NaAlGeO4 (I-4)

NaAlGeO4 was derived from NaGaGeO4 (I-4; itself a constructed crystal) by replacing Ga by Al.

Our DFT code relaxed the cell in r2SCAN, with our DFT code's soft PAW datasets, plane waves to 500 eV, Gaussian smearing of 0.02 eV. That geometry also served for G0W0@HSE06 (VASP). A copy was also relaxed with PBEsol (our DFT code).

Computing times, on virtual CPUs of a shared Intel Xeon server
Method | k-points | One run
r2SCAN (our DFT code) | 7×7×7 | 58 s on 1 CPU
PBEsol (our DFT code) | 7×7×7 | 44 s on 1 CPU
r2SCAN+rVV10 (our DFT code) | 7×7×7 | 41 s on 1 CPU
SCAN+rVV10 (VASP) | 7×7×7 | not given
HSE06 (our DFT code) | 4×4×4 | 68 s on 1 CPU
DD-RSH-CAM (our DFT code) | 4×4×4 | 1.7 min on 1 CPU
G0W0@HSE06 (VASP) | 3×3×3 | not given
evGW0@PBEsol (VASP) | 3×3×3 | not given
RPA@r2SCAN (VASP) | n/a | not given
G0W0+BSE (VASP) | 6×6×6 | not given
One run is the wall time to compute the 7-atom cell from scratch, at fixed geometry with those k-points, plus any analysis of its bands, orbitals and charges, which differs between methods. One run of DD-RSH-CAM (our DFT code) leaves out the run for its permittivity. The time of a method with +BSE in its name includes its semilocal bands and screening, but not the run whose gap it borrows. The RPA's time for a cell covers about twenty starts of its program, on the primitive cell and several k-meshes, which count as one run.

The G0W0@HSE06 gap is rough, as its basis and k-mesh aren't fully converged.

The crystal is tetragonal (I-4). Its primitive cell in extended XYZ format, in Å:
7
Lattice="-2.5251 2.5251 3.8261 2.5251 -2.5251 3.8261 2.5251 2.5251 -3.8261" pbc="T T T"
O 1.266 -0.74 2.872
O 1.785 1.26 0.954
O 1.26 3.265 -0.954
O 0.74 1.266 4.78
Na 0 0 0
Al 2.525 0 1.913
Ge 0 0 3.826

Na has 4 O at 2.38 Å; Al has 4 O at 1.75 Å; Ge has 4 O at 1.75 Å.

At 0 K, r2SCAN finds no imaginary vibration at the zone centre. The RPA's numerical error is about 5 meV per atom in a crystal with a clear gap and 15 in one without, or at times three times that, so it doesn't resolve smaller differences. In RPA@r2SCAN (VASP), at the r2SCAN geometry, this crystal's formation energy from the elements is −2.496 eV/atom.

Property | r2SCAN | G0W0@HSE06 | PBEsol
Band gap (eV) | 4.83 | 7.70 | 4.03
Formation energy (eV/atom) | −2.416 | n/a | −2.249
Volume per atom (Å³) | 13.94 | n/a | 14.07
Mean static permittivity | 5.7 | n/a | 6.1
Bulk modulus (GPa) | n/a | n/a | 50
Harmonic-mean electron mass (m_e) | 0.452 | n/a | 0.445

In r2SCAN the gap is indirect; the valence edge is mainly O p; the conduction edge is mainly Na s and O s. The self-consistent evGW0@PBEsol in the program VASP gives a band gap of 7.40 eV. Excitons were added by the Bethe-Salpeter equation (G0W0+BSE, in VASP), on r2SCAN bands moved rigidly to the gap of G0W0@HSE06. In tests, such excitons' binding energies lay 10 to 90% above those of published calculations. The ions are held still. In a polar crystal their screening weakens the real binding, at times severalfold if it is well under 1 eV. The equation's k-mesh and limited bands can put its refractive index 5% off, or 10% near the absorption edge. Too narrow a borrowed gap puts the excitons too low by as much, and an index too high. In G0W0+BSE, the lowest direct exciton's binding energy is 1.30 eV, the lowest bright exciton's energy is 6.56 eV and the mean refractive index at 589 nm is 1.58. The binding energy counts from the smallest direct gap, and that exciton is bright. The cohesive energies that follow leave out zero-point motion and spin-orbit coupling. Auxiliary-field quantum Monte Carlo (AFQMC, in our DFT code with VASP) gives a cohesive energy of 5.28 ± 0.07 eV/atom at the r2SCAN geometry, while PBEsol gives 5.49, r2SCAN gives 5.22, Hartree-Fock gives 3.52 and the RPA on Hartree-Fock's orbitals gives 4.92.